Relaxed surfaces of MnSnO4 (P21/c)

Miller indices refer to the conventional cell with roughly a = 5.5 Å, b = 4.6 Å, c = 5.5 Å, beta = 112.8°. A slab's termination, or an adsorbate's site, needn't be the most stable one. Unless it was free, the lattice is the bulk crystal's, which may come from another functional.

A (11-1) slab (16 Mn, 64 O and 16 Sn atoms), relaxed in r2SCAN+U:
96
Lattice="7.1561 0 0 1.8867 11.0632 0 0 0 26.5549" pbc="T T F"
O 6.005 2.623 7.048
O 3.37 8.155 7.048
O 7.089 0.122 7.154
O 4.454 5.654 7.154
O 7.069 5.051 8.046
O 4.434 10.582 8.046
O 4.759 0.635 8.239
O 3.421 3.235 8.166
O 2.124 6.167 8.239
O 7.942 8.767 8.166
Mn 6.572 1.371 8.319
O 1.184 2.197 8.276
Sn 5.215 4.223 8.327
Mn 3.937 6.903 8.319
O 5.706 7.729 8.276
Sn 2.581 9.755 8.327
Mn 2.965 1.38 8.403
Mn 7.487 6.912 8.403
Sn 1.672 4.187 8.512
Sn 6.194 9.718 8.512
O 5.956 2.779 9.548
O 3.322 8.311 9.548
O 7.129 0.1 9.677
O 4.495 5.631 9.677
O 3.046 1.337 10.47
O 1.482 4.189 10.48
O 7.567 6.868 10.47
O 6.003 9.72 10.48
O 4.034 3.74 11.499
O 8.555 9.272 11.499
Mn 7.158 0.016 11.633
Sn 5.83 2.785 11.566
O 6.308 4.813 11.596
Mn 4.523 5.547 11.633
Sn 3.196 8.317 11.566
O 3.673 10.344 11.596
Mn 3.569 0.031 11.699
O 5.374 0.753 11.683
O 0.467 1.832 11.732
Mn 8.09 5.562 11.699
O 2.74 6.284 11.683
O 4.988 7.364 11.732
Sn 2.27 2.764 11.756
Sn 6.792 8.295 11.756
O 3.041 1.317 12.955
O 1.505 4.214 12.995
O 7.563 6.849 12.955
O 6.027 9.745 12.995
O 5.668 2.801 13.599
O 4.569 5.435 13.56
O 3.033 8.332 13.599
O 1.934 10.967 13.56
Sn 6.439 1.354 14.799
O 1.086 2.285 14.823
Sn 3.804 6.886 14.799
O 5.607 7.817 14.823
O 3.335 3.365 14.872
Mn 1.551 4.102 14.922
Mn 5.14 4.087 14.856
O 7.856 8.897 14.872
Mn 2.505 9.618 14.856
Mn 6.072 9.633 14.922
Sn 2.878 1.332 14.989
O 6.923 4.837 14.958
Sn 7.4 6.864 14.989
O 4.288 10.368 14.958
O 4.675 0.377 15.056
O 2.041 5.909 15.056
O 5.663 2.781 16.085
O 4.592 5.461 16.074
O 3.028 8.313 16.085
O 1.958 10.992 16.074
O 1.579 4.018 16.878
O 6.101 9.549 16.878
O 2.753 1.338 17.007
O 7.274 6.87 17.007
Sn 4.402 5.462 18.042
Sn 8.923 10.994 18.042
Mn 2.137 2.746 18.236
Mn 5.743 2.737 18.152
Sn 8.015 5.426 18.228
Mn 3.109 8.269 18.152
Mn 6.659 8.278 18.236
Sn 5.38 10.957 18.228
O 0.369 1.921 18.279
O 3.95 3.483 18.316
O 4.89 7.452 18.279
O 8.471 9.014 18.316
O 5.288 0.883 18.389
O 2.653 6.414 18.389
O 6.161 4.599 18.509
O 3.527 10.13 18.509
O 1.62 3.995 19.401
O 6.141 9.527 19.401
O 2.704 1.495 19.507
O 7.225 7.026 19.507

A (10-1) slab (12 Mn, 48 O and 12 Sn atoms), relaxed in r2SCAN+U:
72
Lattice="4.6091 0 0 0 12.2541 0 0 0 27.4434" pbc="T T F"
O 1.673 5.994 7.063
O 1.673 12.122 7.063
O 1.516 3.237 7.157
O 1.516 9.364 7.157
Sn 2.23 1.535 8.023
Sn 2.23 7.662 8.023
Mn 2.183 4.623 8.118
Mn 2.183 10.75 8.118
O 3.235 3.138 8.839
O 3.235 9.265 8.839
O 3.317 6.097 8.896
O 3.317 12.225 8.896
O 0.802 1.46 9.426
O 0.802 7.587 9.426
O 0.974 4.714 9.492
O 0.974 10.841 9.492
Mn 4.564 0.048 10.317
Sn 4.567 3.075 10.333
Mn 4.564 6.175 10.317
Sn 4.567 9.202 10.333
O 3.616 1.452 11.197
O 3.767 4.724 11.205
O 3.616 7.579 11.197
O 3.767 10.851 11.205
O 1.309 0.134 11.747
O 1.486 2.997 11.667
O 1.309 6.261 11.747
O 1.486 9.124 11.667
Mn 2.265 1.556 12.596
Sn 2.278 4.63 12.587
Mn 2.265 7.683 12.596
Sn 2.278 10.757 12.587
O 3.244 3.001 13.447
O 3.244 9.129 13.447
O 3.067 0.132 13.512
O 3.067 6.259 13.512
O 0.763 4.539 13.932
O 0.763 10.666 13.932
O 0.939 1.669 13.996
O 0.939 7.796 13.996
Mn 4.569 3.115 14.847
Mn 4.569 9.242 14.847
Sn 4.582 0.041 14.856
Sn 4.582 6.168 14.856
O 3.613 4.537 15.697
O 3.613 10.664 15.697
O 3.79 1.674 15.777
O 3.79 7.801 15.777
O 1.311 3.219 16.246
O 1.463 6.074 16.238
O 1.311 9.346 16.246
O 1.463 12.201 16.238
Sn 2.262 1.596 17.111
Mn 2.259 4.623 17.126
Sn 2.262 7.723 17.111
Mn 2.259 10.75 17.126
O 3.107 3.211 18.017
O 3.279 6.084 17.951
O 3.107 9.338 18.017
O 3.279 12.211 17.951
O 1.013 4.7 18.547
O 1.013 10.827 18.547
O 0.931 1.533 18.604
O 0.931 7.66 18.604
Mn 4.488 0.048 19.325
Mn 4.488 6.175 19.325
Sn 4.534 3.135 19.42
Sn 4.534 9.262 19.42
O 3.82 1.433 20.287
O 3.82 7.56 20.287
O 3.978 4.803 20.381
O 3.978 10.93 20.381

A (010) slab (12 Mn, 48 O and 12 Sn atoms), relaxed in r2SCAN+U:
72
Lattice="5.4742 0 0 -1.4144 10.1346 0 0 0 27.7248" pbc="T T F"
O 3.426 4.327 7.138
O -0.019 9.394 7.138
O -0.182 1.544 7.192
O 1.848 6.611 7.192
Sn 3.814 2.568 8.081
Sn 0.37 7.636 8.081
Mn 0.125 0.038 8.156
Mn 2.155 5.105 8.156
O 2.029 3.284 8.818
O 4.059 8.351 8.818
O 3.844 0.661 8.97
O 0.4 5.728 8.97
O 1.178 0.693 9.492
O 3.208 5.76 9.492
O 4.809 3.353 9.646
O 1.364 8.42 9.646
Mn 2.773 0.018 10.391
Sn 1.051 2.574 10.419
Mn -0.671 5.085 10.391
Sn 3.08 7.641 10.419
O 2.719 1.713 11.185
O -0.725 6.781 11.185
O 0.861 4.426 11.325
O 2.891 9.493 11.325
O 3.578 4.39 11.772
O 0.134 9.458 11.772
O -0.011 1.74 11.937
O 2.019 6.807 11.937
Mn 0.038 0.027 12.713
Sn 3.766 2.553 12.712
Mn 2.068 5.095 12.713
Sn 0.322 7.621 12.712
O 2.073 3.381 13.479
O 4.103 8.448 13.479
O 3.964 0.713 13.66
O 0.52 5.781 13.66
O 1.227 0.713 14.064
O 3.257 5.781 14.064
O 4.81 3.381 14.245
O 1.366 8.448 14.245
Mn 2.775 0.027 15.012
Sn 1.029 2.553 15.013
Mn -0.669 5.095 15.012
Sn 3.059 7.621 15.013
O 2.727 1.74 15.788
O -0.718 6.807 15.788
O 0.841 4.39 15.952
O 2.871 9.458 15.952
O 3.598 4.426 16.4
O 0.154 9.493 16.4
O -0.018 1.713 16.539
O 2.012 6.781 16.539
Mn 0.036 0.018 17.333
Sn 3.788 2.574 17.306
Mn 2.066 5.085 17.333
Sn 0.343 7.641 17.306
O 2.071 3.353 18.079
O 4.101 8.42 18.079
O 3.915 0.693 18.233
O 0.471 5.76 18.233
O 1.107 0.661 18.754
O 3.137 5.728 18.754
O 4.766 3.284 18.907
O 1.322 8.351 18.907
Mn 2.862 0.038 19.569
Sn 1.077 2.568 19.644
Mn -0.582 5.105 19.569
Sn 3.107 7.636 19.644
O 2.555 1.544 20.533
O -0.889 6.611 20.533
O 0.689 4.327 20.587
O 2.718 9.394 20.587
